Relaxed point defects in MgSc8Se2S14H6 (C2)

Each is one defect in a periodic cell, named by the atoms that it adds and removes. Nearby atoms may have rearranged, and its site needn't be the most stable one. Unless it was free, the lattice is the bulk crystal's, which may come from another functional.

Se in place of one H atom (H11Mg2S28Sc16Se5, charge +2, atomic moments summing to 0.6 μB), loosely relaxed in r2SCAN:
62
Lattice="0 10.6338 0 10.8723 0 -0.0357 -0.1164 0 -10.8996" pbc="T T T"
S 9.504 6.698 -9.805
Sc 9.373 4.087 -9.713
Se 6.435 9.529 -9.723
S 4.094 1.438 -9.618
Sc 6.74 1.58 -9.558
Se 1.146 4.141 -9.576
S 9.286 1.507 -9.513
S 6.744 4.109 -9.475
S 3.823 6.859 -9.452
Sc 3.743 9.407 -9.461
Sc 1.254 6.777 -9.402
S 1.23 9.373 -9.39
H 8.723 7.556 -9.121
H 3.441 2.469 -9.033
H 7.262 7.612 -7.362
H 1.963 2.237 -7.275
Sc 9.442 1.43 -6.95
S 6.898 1.626 -7.024
S 9.25 4.066 -7.046
Sc 3.771 6.642 -6.894
S 1.283 6.793 -6.899
S 3.727 9.265 -6.913
Sc 6.593 4.169 -6.832
S 4.089 4.175 -6.668
S 6.465 6.765 -6.687
Sc 1.108 9.293 -6.747
S 9.493 9.595 -6.676
S 1.175 1.342 -6.642
H 10.102 4.979 -6.535
H 4.626 10.037 -6.16
Se 5.95 0.55 -4.924
H 0.761 4.706 -4.702
S 9.611 1.37 -4.29
S 6.67 4.182 -4.283
S 4.206 6.712 -4.265
S 1.237 9.438 -4.193
Sc 4.185 4.114 -4.133
Sc 6.876 6.647 -4.072
S 9.354 6.85 -4.084
Sc 9.603 9.334 -4.139
Sc 1.356 1.259 -4.012
S 6.901 9.338 -4.017
S 3.945 1.51 -3.902
S 1.535 3.92 -3.934
H 9.188 2.354 -3.451
H 3.472 7.528 -3.491
H 1.802 7.592 -1.994
H 7.385 2.419 -1.878
Sc 9.432 6.748 -1.585
S 1.477 1.495 -1.454
S 3.958 4.126 -1.487
S 6.862 6.873 -1.516
S 9.492 9.364 -1.522
Se 9.542 4.103 -1.447
Sc 6.986 9.418 -1.44
S 6.665 1.433 -1.295
Sc 4.018 1.616 -1.34
Sc 1.322 4.087 -1.29
S 1.179 6.705 -1.194
Se 4.297 9.551 -1.177
Mg 0.003 0.128 -0.006
Mg 5.408 5.498 -0.027

Mg in place of one S atom (H12Mg3S27Sc16Se4, charge +2), loosely relaxed in r2SCAN:
62
Lattice="0 10.6338 0 10.8723 0 -0.0357 -0.1164 0 -10.8996" pbc="T T T"
S 4.061 1.404 -9.76
Sc 9.339 4.118 -9.688
S 9.494 6.756 -9.745
Sc 3.839 9.406 -9.566
Sc 6.681 1.579 -9.504
S 9.24 1.551 -9.475
Se 1.1 4.195 -9.532
S 3.826 6.847 -9.479
S 6.705 4.118 -9.405
Sc 1.253 6.841 -9.401
S 1.262 9.44 -9.431
Se 6.629 9.44 -9.434
H 8.696 7.696 -9.184
H 3.508 2.292 -8.901
H 1.522 2.368 -7.541
H 7.794 6.84 -7.218
S 6.683 1.494 -6.958
S 9.092 4.063 -7.01
S 3.911 9.381 -6.985
Sc 9.254 1.418 -6.892
Sc 3.761 6.795 -6.932
S 1.301 6.926 -6.892
Mg 6.491 9.608 -6.86
Sc 6.434 4.03 -6.78
Sc 1.32 9.419 -6.842
S 1.008 1.435 -6.707
S 4.003 4.302 -6.669
S 9.29 9.583 -6.557
S 6.656 6.959 -6.501
H 9.857 4.778 -6.167
H 6.339 10.294 -4.675
H 0.677 5.018 -4.55
H 5.971 9.614 -4.559
S 9.556 1.38 -4.254
S 6.63 3.974 -4.255
S 4.39 6.778 -4.307
S 1.331 9.574 -4.289
Sc 1.389 1.453 -4.075
Sc 4.076 4.084 -4.125
Sc 9.814 9.39 -4.093
S 3.857 1.607 -4.031
Sc 6.961 6.32 -3.951
S 9.358 6.924 -4.022
S 1.439 4.105 -3.918
H 9.147 2.325 -3.361
H 3.907 7.696 -3.43
H 1.917 7.604 -1.914
H 7.565 2.209 -1.678
S 1.372 1.554 -1.496
Sc 3.933 1.561 -1.545
S 3.919 4.124 -1.501
Sc 9.427 6.845 -1.512
S 6.827 6.88 -1.485
S 9.32 9.455 -1.547
Se 9.496 4.185 -1.407
S 6.607 1.348 -1.262
Sc 1.308 4.116 -1.255
Se 4.206 9.527 -1.34
S 1.173 6.759 -1.175
Sc 6.794 9.389 -1.053
Mg 10.814 0.172 -0.056
Mg 5.366 5.435 -0.023

Mg in place of one S atom (H12Mg3S27Sc16Se4, charge +4), loosely relaxed in r2SCAN:
62
Lattice="0 10.6338 0 10.8723 0 -0.0357 -0.1164 0 -10.8996" pbc="T T T"
Sc 9.287 3.989 -9.857
S 4.008 1.409 -9.732
S 9.459 6.61 -9.715
Sc 3.87 9.418 -9.656
Se 1.032 4.141 -9.563
S 6.716 4.074 -9.635
S 9.233 1.487 -9.509
Se 6.554 9.441 -9.482
Sc 6.633 1.426 -9.406
Sc 1.257 6.819 -9.385
S 3.818 6.843 -9.404
S 1.259 9.37 -9.427
H 8.538 7.483 -9.232
H 3.286 2.266 -8.978
H 1.532 2.334 -7.344
Sc 6.598 4.164 -7.201
Sc 9.215 1.232 -6.99
H 9.98 5.116 -7.001
H 7.536 7.542 -7.045
S 3.744 9.4 -6.992
S 6.771 1.713 -6.883
S 1.363 6.801 -6.862
Sc 3.857 6.798 -6.862
Sc 1.11 9.323 -6.833
S 9.177 4.066 -6.687
S 9.452 9.432 -6.696
S 0.95 1.361 -6.615
S 6.574 6.712 -6.565
S 4.25 4.333 -6.486
H 4.403 10.316 -6.258
H 1.358 5.156 -5.068
H 6.217 10.208 -4.804
S 9.63 1.551 -4.28
S 1.273 9.429 -4.257
Mg 9.679 4.243 -4.182
S 4.226 6.655 -4.18
Sc 9.698 9.344 -4.204
Sc 3.817 4.038 -4.05
S 1.294 4.161 -4.114
Sc 1.483 1.216 -4.048
S 3.942 1.597 -4.03
S 9.234 6.769 -4.04
Sc 6.758 7.187 -4.01
S 7.04 9.659 -3.886
H 8.753 1.342 -3.266
H 3.768 7.508 -3.221
H 1.811 7.619 -1.915
H 7.441 2.36 -1.635
Se 9.48 4.128 -1.565
S 9.368 9.412 -1.572
Sc 3.927 1.511 -1.491
S 1.353 1.593 -1.537
S 3.916 4.125 -1.523
S 6.789 6.9 -1.519
Sc 9.359 6.886 -1.466
Se 4.108 9.51 -1.384
S 6.566 1.45 -1.155
Sc 1.356 4.138 -1.227
S 1.12 6.739 -1.162
Sc 6.75 9.483 -1.167
Mg 10.848 0.099 -0.072
Mg 5.315 5.54 -0.055

Mg in place of one S atom (H12Mg3S27Sc16Se4, charge +3, atomic moments summing to 0.5 μB), loosely relaxed in r2SCAN:
62
Lattice="0 10.6338 0 10.8723 0 -0.0357 -0.1164 0 -10.8996" pbc="T T T"
Sc 9.289 4.015 -9.758
S 4.047 1.415 -9.733
S 9.461 6.638 -9.711
Sc 3.901 9.42 -9.656
S 6.711 4.08 -9.582
S 9.256 1.498 -9.491
Se 1.047 4.166 -9.541
Se 6.574 9.448 -9.526
Sc 6.666 1.436 -9.395
Sc 1.266 6.858 -9.38
S 3.817 6.853 -9.408
S 1.277 9.41 -9.435
H 8.528 7.516 -9.279
H 3.324 2.284 -8.992
H 1.629 2.335 -7.311
H 7.255 7.631 -7.321
Sc 6.51 4.184 -7.115
Sc 9.23 1.27 -6.958
H 9.942 5.184 -6.969
S 3.735 9.38 -6.985
S 6.783 1.713 -6.867
S 1.309 6.846 -6.879
Sc 3.814 6.75 -6.842
Sc 1.101 9.354 -6.829
S 9.154 4.107 -6.72
S 9.443 9.479 -6.71
S 0.976 1.387 -6.607
S 4.089 4.262 -6.593
S 6.497 6.743 -6.63
H 4.444 10.244 -6.234
H 1.404 5.144 -4.961
H 6.275 10.347 -4.721
S 9.651 1.576 -4.241
S 4.18 6.681 -4.177
Sc 9.626 9.292 -4.214
S 1.23 9.451 -4.25
Sc 3.934 4.058 -4.09
Mg 9.666 4.215 -4.135
Sc 1.522 1.23 -4.043
S 3.984 1.581 -4.03
S 1.319 4.132 -4.038
S 9.29 6.718 -4.033
Sc 6.751 6.936 -4.03
S 6.959 9.47 -3.95
H 3.572 7.579 -3.37
H 8.78 1.328 -3.237
H 1.878 7.609 -1.878
H 7.419 2.37 -1.703
S 9.396 9.403 -1.574
Sc 3.973 1.509 -1.505
S 1.395 1.592 -1.526
S 3.948 4.11 -1.512
Se 9.506 4.121 -1.487
S 6.822 6.863 -1.489
Sc 9.375 6.861 -1.463
Se 4.117 9.495 -1.38
S 6.608 1.43 -1.171
Sc 1.386 4.142 -1.209
Sc 6.767 9.447 -1.247
S 1.146 6.741 -1.15
Mg 10.857 0.112 -0.078
Mg 5.331 5.523 -0.034

Mg in place of one Se atom (H12Mg3S28Sc16Se3, charge +2), loosely relaxed in r2SCAN:
62
Lattice="0 10.6338 0 10.8723 0 -0.0357 -0.1164 0 -10.8996" pbc="T T T"
Mg -0.116 0.128 -10.894
S 4.16 1.411 -9.766
S 9.558 6.758 -9.785
Sc 9.27 4.183 -9.664
Sc 4.023 9.411 -9.671
Se 6.674 9.422 -9.556
Sc 6.797 1.446 -9.483
S 9.392 1.627 -9.462
S 6.729 4.063 -9.518
S 3.841 6.83 -9.497
Sc 1.283 6.979 -9.478
S 1.362 9.484 -9.369
H 8.829 7.656 -9.084
H 3.662 2.316 -8.905
Mg 1.475 4.175 -7.823
H 6.974 7.608 -7.646
H 2.124 1.156 -7.515
S 6.78 1.535 -6.975
S 9.279 4.051 -7.021
S 1.326 6.735 -6.966
S 3.732 9.358 -7.007
Sc 9.248 1.325 -6.925
Sc 6.526 4.024 -6.929
Sc 3.88 6.712 -6.924
S 3.908 4.189 -6.791
S 6.528 6.688 -6.768
S 1.157 1.69 -6.723
Sc 1.07 9.313 -6.742
S 9.487 9.516 -6.697
H 4.525 10.048 -6.173
H 9.604 5.036 -6.14
H 6.211 10.309 -4.582
S 9.722 1.434 -4.35
S 6.585 4.282 -4.404
H 0.564 4.935 -4.334
S 4.201 6.754 -4.308
S 1.253 9.514 -4.252
S 3.942 1.602 -4.055
Sc 4.111 4.1 -4.149
Sc 6.874 6.745 -4.121
S 9.384 6.87 -4.079
Sc 9.607 9.38 -4.133
Sc 1.473 1.339 -4.021
S 6.969 9.384 -3.951
S 1.46 4.045 -3.865
H 9.123 2.419 -3.653
H 3.408 7.674 -3.697
H 7.501 2.257 -1.889
H 2.139 7.5 -1.731
Sc 4.053 1.52 -1.557
Sc 9.452 6.831 -1.577
S 3.99 4.1 -1.501
S 6.899 6.836 -1.547
S 9.453 9.401 -1.516
S 1.477 1.525 -1.432
Se 4.167 9.507 -1.372
Sc 1.434 4.06 -1.262
Se 9.672 4.17 -1.334
Sc 6.835 9.398 -1.291
S 6.689 1.397 -1.243
S 1.239 6.659 -1.174
Mg 5.446 5.483 -0.075

Mg in place of one Se atom (H12Mg3S28Sc16Se3, charge +4), loosely relaxed in r2SCAN:
62
Lattice="0 10.6338 0 10.8723 0 -0.0357 -0.1164 0 -10.8996" pbc="T T T"
S 4.127 1.44 -9.791
Sc 8.99 4.148 -9.674
S 9.63 6.654 -9.747
Sc 4.061 9.472 -9.714
S 3.815 6.882 -9.561
Sc 1.318 7.198 -9.557
Se 6.692 9.419 -9.619
Sc 6.746 1.4 -9.519
S 9.355 1.648 -9.488
S 6.566 4.061 -9.512
S 1.374 9.596 -9.386
H 3.654 2.318 -8.877
H 9.143 7.475 -8.777
H 6.928 7.479 -7.81
H 2.37 1.287 -7.324
S 9.706 3.999 -7.145
S 1.34 6.754 -7.08
Sc 9.194 1.272 -6.961
S 6.753 1.522 -6.989
Sc 3.902 6.766 -6.994
S 3.765 9.38 -7.046
Sc 6.307 3.964 -6.932
S 3.822 4.196 -6.781
S 6.562 6.599 -6.84
Sc 1.103 9.348 -6.73
S 9.516 9.473 -6.736
S 1.232 1.526 -6.641
Mg 1.33 4.213 -6.623
H 9.307 5.006 -6.329
H 4.544 9.993 -6.137
H 6.415 10.27 -4.842
S 6.591 4.263 -4.458
S 9.74 1.356 -4.402
S 4.216 6.798 -4.378
Sc 6.887 6.743 -4.181
Sc 9.605 9.311 -4.168
S 1.281 9.371 -4.238
S 3.878 1.689 -4.081
S 1.317 4.23 -4.134
Sc 4.144 4.175 -4.121
H 0.418 5.284 -4.08
S 9.409 6.795 -4.068
Sc 1.47 1.152 -3.995
S 6.984 9.363 -4.025
H 3.437 7.729 -3.782
H 9.146 2.295 -3.636
H 7.51 2.316 -1.854
H 2.181 7.421 -1.716
Sc 4.043 1.56 -1.584
Sc 1.396 4.06 -1.631
S 6.873 6.867 -1.608
Sc 9.405 6.873 -1.571
S 9.438 9.407 -1.553
S 1.438 1.575 -1.466
S 3.913 4.164 -1.539
Sc 6.813 9.443 -1.364
Se 4.151 9.561 -1.417
S 6.667 1.435 -1.281
Se 9.698 4.199 -1.271
S 1.22 6.625 -1.191
Mg 10.82 0.164 -0.074
Mg 5.398 5.557 -0.149

Mg in place of one Se atom (H12Mg3S28Sc16Se3, charge +3, atomic moments summing to 0.6 μB), loosely relaxed in r2SCAN:
62
Lattice="0 10.6338 0 10.8723 0 -0.0357 -0.1164 0 -10.8996" pbc="T T T"
S 4.127 1.439 -9.782
Sc 9 4.153 -9.685
S 9.645 6.661 -9.743
Sc 4.049 9.462 -9.688
S 3.838 6.87 -9.563
Se 6.693 9.426 -9.614
Sc 6.74 1.408 -9.514
S 9.353 1.646 -9.498
S 6.578 4.074 -9.508
Sc 1.346 7.182 -9.528
S 1.366 9.599 -9.388
H 3.641 2.326 -8.878
H 9.101 7.476 -8.799
H 7.014 7.48 -7.781
H 2.331 1.28 -7.355
S 9.698 3.989 -7.148
S 1.335 6.738 -7.051
Sc 9.194 1.264 -6.969
S 6.754 1.533 -6.982
Sc 3.912 6.792 -6.984
S 3.774 9.394 -7.036
Sc 6.305 3.993 -6.92
S 3.819 4.187 -6.791
S 6.554 6.622 -6.83
Sc 1.125 9.329 -6.736
S 9.523 9.464 -6.741
S 1.211 1.534 -6.648
Mg 1.336 4.224 -6.621
H 9.296 4.993 -6.33
H 4.558 10.065 -6.167
H 6.391 10.232 -4.855
S 9.734 1.353 -4.408
S 6.61 4.235 -4.436
S 4.22 6.793 -4.378
Sc 6.881 6.726 -4.181
Sc 9.611 9.303 -4.176
S 1.283 9.383 -4.233
S 3.883 1.677 -4.086
S 1.316 4.229 -4.13
Sc 4.148 4.178 -4.138
H 0.401 5.271 -4.106
S 9.419 6.786 -4.068
Sc 1.471 1.17 -4.002
S 6.988 9.355 -4.023
H 9.12 2.289 -3.653
H 3.466 7.692 -3.702
H 7.485 2.313 -1.878
H 2.167 7.448 -1.751
Sc 4.032 1.555 -1.585
Sc 1.404 4.082 -1.621
S 3.924 4.16 -1.55
S 6.875 6.864 -1.599
Sc 9.411 6.87 -1.566
S 9.432 9.409 -1.559
S 1.433 1.581 -1.47
Sc 6.797 9.442 -1.362
Se 4.137 9.551 -1.412
S 6.656 1.436 -1.272
Se 9.683 4.19 -1.291
S 1.234 6.646 -1.175
Mg 5.398 5.552 -0.151
Mg 10.823 0.162 -0.08

Mg in place of one Se atom (H12Mg3S28Sc16Se3, charge +1, atomic moments summing to 0.6 μB), loosely relaxed in r2SCAN:
62
Lattice="0 10.6338 0 10.8723 0 -0.0357 -0.1164 0 -10.8996" pbc="T T T"
S 9.568 6.76 -9.765
S 4.166 1.399 -9.742
Sc 9.294 4.183 -9.67
Sc 4.013 9.408 -9.658
Se 6.678 9.432 -9.562
Sc 6.801 1.457 -9.478
S 9.398 1.615 -9.474
S 6.751 4.08 -9.515
S 3.856 6.821 -9.5
Sc 1.294 6.967 -9.474
S 1.353 9.481 -9.371
H 8.8 7.633 -9.071
H 3.676 2.257 -8.816
Mg 1.565 4.144 -7.935
H 7.035 7.613 -7.62
H 1.971 1.087 -7.52
S 6.788 1.537 -6.966
S 9.245 4.053 -7.03
S 3.738 9.383 -7.008
Sc 9.271 1.331 -6.926
Sc 6.543 4.037 -6.915
S 1.323 6.705 -6.941
Sc 3.891 6.745 -6.921
S 3.934 4.196 -6.795
S 1.128 1.781 -6.722
S 6.525 6.707 -6.748
Sc 1.097 9.228 -6.749
S 9.512 9.514 -6.71
H 9.677 5.01 -6.176
H 4.5 10.109 -6.163
H 6.279 10.245 -4.702
S 6.605 4.25 -4.382
H 0.591 4.951 -4.415
S 9.698 1.418 -4.336
S 4.213 6.75 -4.307
S 1.263 9.545 -4.264
Sc 4.124 4.102 -4.147
Sc 6.884 6.724 -4.113
S 9.405 6.849 -4.066
Sc 9.612 9.362 -4.143
Sc 1.459 1.374 -4.016
S 3.937 1.595 -4.047
S 6.978 9.367 -3.958
S 1.466 4.075 -3.867
H 9.043 2.369 -3.636
H 3.462 7.631 -3.611
H 7.479 2.281 -1.863
H 2.102 7.551 -1.775
Sc 9.446 6.832 -1.553
Sc 4.028 1.532 -1.541
S 3.969 4.114 -1.501
S 6.883 6.844 -1.536
S 9.44 9.409 -1.526
S 1.454 1.556 -1.427
Se 9.633 4.164 -1.359
Se 4.144 9.509 -1.376
Sc 1.402 4.107 -1.272
Sc 6.816 9.411 -1.297
S 6.663 1.407 -1.232
S 1.233 6.706 -1.162
Mg 5.443 5.476 -0.072
Mg 10.867 0.124 -0.039

Mg in place of one Sc atom (H12Mg3S28Sc15Se4, charge -1), loosely relaxed in r2SCAN:
62
Lattice="0 10.6338 0 10.8723 0 -0.0357 -0.1164 0 -10.8996" pbc="T T T"
Mg 10.753 0.099 -10.933
S 9.565 6.713 -9.771
S 4.112 1.397 -9.736
Sc 9.378 4.087 -9.699
Sc 3.957 9.391 -9.674
Se 6.608 9.495 -9.551
S 9.324 1.521 -9.475
S 6.775 4.085 -9.454
Se 1.173 4.159 -9.532
S 3.887 6.83 -9.462
Sc 6.755 1.519 -9.408
Sc 1.325 6.82 -9.389
S 1.339 9.402 -9.43
H 3.344 2.292 -9.083
H 8.8 7.58 -9.087
H 7.078 7.568 -7.586
H 1.764 2.352 -7.385
S 9.241 4.041 -7.034
S 3.805 9.343 -7.011
Sc 9.308 1.382 -6.89
S 6.822 1.565 -6.92
Sc 3.89 6.666 -6.867
S 1.382 6.888 -6.9
Sc 6.579 4.087 -6.773
Sc 1.152 9.388 -6.789
S 1.105 1.423 -6.666
S 4.072 4.199 -6.679
S 6.523 6.73 -6.684
S 9.532 9.558 -6.695
H 10.053 4.911 -6.402
H 4.623 10.197 -6.373
H 0.644 4.911 -4.45
H 6.234 10.325 -4.493
S 9.651 1.414 -4.265
S 6.669 4.221 -4.276
S 4.235 6.733 -4.265
S 1.242 9.56 -4.249
Sc 4.215 4.088 -4.126
Mg 6.869 6.721 -4.059
Sc 9.599 9.348 -4.137
Sc 1.436 1.386 -4.028
S 3.928 1.574 -4.015
S 9.411 6.887 -4.048
S 1.519 4.042 -3.905
S 6.965 9.356 -3.919
H 9.007 2.371 -3.569
H 3.447 7.581 -3.617
H 7.356 2.295 -1.898
H 1.987 7.562 -1.858
Sc 9.408 6.807 -1.594
Sc 4.009 1.5 -1.525
S 3.987 4.08 -1.474
S 6.874 6.845 -1.462
S 9.432 9.39 -1.493
S 1.438 1.512 -1.448
Se 9.588 4.138 -1.413
Se 4.142 9.474 -1.388
Sc 1.378 4.079 -1.253
Sc 6.815 9.371 -1.286
S 6.644 1.397 -1.193
S 1.201 6.71 -1.168
Mg 5.46 5.437 -0.034

Sc in place of one S atom (H12Mg2S27Sc17Se4, charge +1), loosely relaxed in r2SCAN:
62
Lattice="0 10.6338 0 10.8723 0 -0.0357 -0.1164 0 -10.8996" pbc="T T T"
Mg -0.112 0.104 -10.891
S 9.534 6.746 -9.779
S 4.124 1.373 -9.689
Sc 9.384 4.109 -9.718
Se 6.598 9.513 -9.665
Se 1.177 4.167 -9.564
Sc 6.8 1.533 -9.453
S 9.359 1.55 -9.507
S 6.772 4.107 -9.476
S 3.87 6.826 -9.487
Sc 3.964 9.386 -9.514
Sc 1.284 6.82 -9.42
S 1.369 9.41 -9.439
H 3.243 2.254 -9.178
H 8.759 7.603 -9.07
H 6.938 7.79 -7.272
H 2.033 2.395 -7.147
S 9.28 4.117 -7.051
S 6.951 1.632 -6.975
Sc 9.432 1.472 -6.933
Sc 3.766 6.682 -6.937
S 1.281 6.826 -6.919
S 3.905 9.3 -6.868
Sc 6.617 4.098 -6.845
Sc 1.307 9.351 -6.81
S 4.091 4.162 -6.677
S 1.237 1.432 -6.612
H 10.132 5.062 -6.587
S 6.414 6.754 -6.583
S 9.663 9.644 -6.644
H 4.74 0.789 -5.397
H 5.274 0.783 -4.902
H 0.848 4.617 -4.823
S 9.638 1.401 -4.256
S 6.701 4.243 -4.271
Sc 4.13 9.64 -4.253
Sc 4.256 4.201 -4.184
S 4.074 6.873 -4.202
S 1.459 9.527 -4.212
S 9.435 6.899 -4.053
Sc 9.452 9.392 -4.145
Sc 1.363 1.368 -3.968
Sc 6.982 6.76 -3.997
S 6.788 9.351 -4.033
S 1.645 3.97 -3.94
H 9.234 2.325 -3.371
H 3 6.735 -3.392
H 7.257 2.338 -2.022
H 2.003 7.763 -1.711
S 3.997 4.061 -1.577
S 6.898 6.833 -1.453
Sc 9.469 6.86 -1.54
S 9.42 9.441 -1.543
Se 4.086 9.479 -1.486
Sc 3.96 1.52 -1.4
S 1.423 1.559 -1.423
Se 9.613 4.2 -1.449
Sc 6.806 9.407 -1.427
S 6.608 1.428 -1.262
Sc 1.373 4.119 -1.26
S 1.232 6.77 -1.206
Mg 5.436 5.409 -0.049

Sc in place of one S atom (H12Mg2S27Sc17Se4, charge +3), loosely relaxed in r2SCAN:
62
Lattice="0 10.6338 0 10.8723 0 -0.0357 -0.1164 0 -10.8996" pbc="T T T"
Mg 5.325 5.479 -10.889
S 9.554 6.781 -9.768
S 4.112 1.455 -9.712
Sc 9.409 4.142 -9.668
Sc 3.845 9.495 -9.629
Sc 6.737 1.6 -9.468
S 9.29 1.567 -9.475
Se 1.178 4.186 -9.49
Sc 1.323 6.825 -9.416
S 3.907 6.94 -9.396
S 1.306 9.451 -9.425
Se 6.636 9.459 -9.36
S 6.754 4.118 -9.337
H 8.923 7.74 -9.057
H 3.499 2.334 -8.884
H 7.548 6.612 -7.655
H 1.46 2.322 -7.621
S 9.132 4.075 -6.988
S 6.78 1.421 -6.86
Sc 9.382 1.469 -6.914
Sc 3.764 6.638 -6.869
S 1.321 6.911 -6.891
Sc 1.049 9.367 -6.863
S 4.116 9.406 -6.862
S 9.355 9.52 -6.797
S 1.118 1.39 -6.689
Sc 6.472 4.013 -6.699
S 6.588 6.834 -6.728
Sc 6.819 9.53 -6.69
S 4.019 4.202 -6.629
H 9.897 4.69 -6.067
H 3.82 10.34 -5.917
H 7.308 8.99 -4.644
H 0.671 5.063 -4.425
S 1.097 9.65 -4.36
S 9.519 1.394 -4.295
S 4.387 6.811 -4.322
S 6.674 4.196 -4.219
Sc 9.507 9.349 -4.173
Sc 4.127 4.114 -4.059
Sc 7.022 6.634 -4.066
S 9.471 6.859 -4.06
Sc 1.348 1.504 -4.01
S 3.85 1.615 -4.007
S 1.482 4.132 -3.882
H 8.611 2.303 -3.831
H 3.784 7.811 -3.644
H 2.01 7.577 -1.906
H 7.647 2.213 -1.574
S 9.343 9.457 -1.58
S 1.425 1.559 -1.457
Sc 3.979 1.588 -1.513
S 3.983 4.14 -1.455
Sc 9.472 6.841 -1.544
S 6.876 6.909 -1.524
Se 9.555 4.2 -1.366
Se 4.252 9.548 -1.313
S 6.663 1.357 -1.204
Sc 1.356 4.128 -1.221
S 1.225 6.766 -1.173
Sc 6.862 9.39 -1.037
Mg 10.836 0.164 -0.079

Sc in place of one S atom (H12Mg2S27Sc17Se4, charge +5), loosely relaxed in r2SCAN:
62
Lattice="0 10.6338 0 10.8723 0 -0.0357 -0.1164 0 -10.8996" pbc="T T T"
S 4.146 1.454 -9.72
Sc 9.398 4.06 -9.698
S 9.533 6.691 -9.737
Sc 3.887 9.433 -9.68
S 6.74 4.022 -9.646
S 9.266 1.495 -9.454
Se 1.159 4.15 -9.531
Se 6.597 9.506 -9.492
Sc 1.31 6.828 -9.388
S 3.887 6.881 -9.391
S 1.306 9.406 -9.449
Sc 6.73 1.444 -9.299
H 3.406 2.436 -9.153
H 8.702 7.589 -9.164
H 1.736 2.443 -7.344
Sc 6.697 4.35 -7.237
S 9.242 4.12 -6.966
H 7.625 7.653 -7.047
S 3.794 9.451 -7.021
Sc 9.467 1.454 -6.923
S 1.407 6.885 -6.868
Sc 1.154 9.384 -6.866
S 6.85 1.8 -6.756
Sc 3.881 6.856 -6.85
H 10.087 5.147 -6.72
S 1.157 1.444 -6.642
S 6.644 6.829 -6.58
S 9.523 9.651 -6.562
S 4.388 4.415 -6.393
H 4.508 10.408 -6.403
H 0.843 4.818 -4.89
H 5.394 9.35 -4.456
Sc 6.682 1.341 -4.257
S 1.422 9.507 -4.26
S 9.314 1.376 -4.187
S 4.313 6.756 -4.15
Sc 1.625 1.284 -4.094
S 4.166 1.716 -4.056
Sc 9.883 9.32 -4.082
Sc 3.725 4.264 -3.994
S 9.378 6.863 -4.035
Sc 6.972 6.955 -3.99
S 6.67 9.494 -4.02
S 1.251 3.934 -3.941
H 9.449 2.348 -3.199
H 3.881 7.59 -3.165
H 1.827 7.507 -2.052
S 1.449 1.537 -1.568
S 6.722 1.502 -1.63
S 9.375 9.408 -1.555
S 3.909 4.164 -1.499
Sc 9.436 6.797 -1.485
S 6.848 6.864 -1.497
Sc 3.993 1.588 -1.403
H 7.7 2.445 -1.414
Se 9.478 4.087 -1.432
Se 4.186 9.591 -1.403
Sc 1.266 4.099 -1.221
S 1.177 6.711 -1.179
Sc 6.817 9.418 -1.158
Mg 10.864 0.105 -0.075
Mg 5.348 5.534 -0.036

Sc in place of one S atom (H12Mg2S27Sc17Se4, charge -1), loosely relaxed in r2SCAN:
62
Lattice="0 10.6338 0 10.8723 0 -0.0357 -0.1164 0 -10.8996" pbc="T T T"
S 4.079 1.364 -9.684
S 9.513 6.661 -9.703
Sc 9.357 4.042 -9.591
Sc 3.916 9.358 -9.618
Sc 6.743 1.457 -9.501
Se 1.165 4.073 -9.473
Se 6.586 9.425 -9.468
S 9.338 1.492 -9.431
S 6.768 4.103 -9.441
Sc 1.29 6.754 -9.374
S 3.869 6.771 -9.406
S 1.297 9.338 -9.378
H 3.271 2.205 -8.997
H 8.745 7.469 -8.922
H 1.787 2.134 -7.459
H 6.957 7.698 -7.548
S 3.747 9.261 -6.953
S 6.87 1.666 -6.883
Sc 6.557 4.15 -6.883
Sc 9.345 1.275 -6.815
S 9.298 4.084 -6.809
Sc 3.873 6.616 -6.822
S 1.32 6.713 -6.82
Sc 1.111 9.253 -6.75
S 1.11 1.288 -6.653
H 10.242 5.067 -6.74
S 6.518 6.756 -6.653
S 9.472 9.44 -6.663
S 4.076 4.124 -6.629
H 4.429 10.099 -6.145
H 1.179 5.064 -5.014
H 6.37 10.231 -4.806
S 9.641 1.434 -4.233
S 4.218 6.611 -4.189
S 1.231 9.433 -4.19
Sc 3.906 4.009 -4.094
Sc 6.81 6.824 -4.064
Sc 9.597 9.426 -4.113
Sc 1.369 1.268 -4.03
S 3.916 1.546 -4.017
Sc 9.253 4.031 -4.019
S 1.248 4.102 -4.034
S 9.347 6.668 -4.032
S 6.954 9.381 -3.924
H 7.242 3.734 -3.783
H 3.516 7.463 -3.391
H 7.676 3.216 -3.228
H 1.955 7.576 -1.762
Sc 4.109 1.439 -1.474
S 1.423 1.545 -1.467
S 3.94 4.087 -1.514
Sc 9.358 6.841 -1.462
S 6.795 6.854 -1.489
S 9.389 9.388 -1.494
Se 9.522 4.097 -1.363
Se 4.039 9.403 -1.343
S 6.615 1.406 -1.16
Sc 1.367 4.097 -1.17
Sc 6.719 9.54 -1.208
S 1.133 6.702 -1.125
Mg 10.871 0.105 -0.037
Mg 5.411 5.436 -0.028
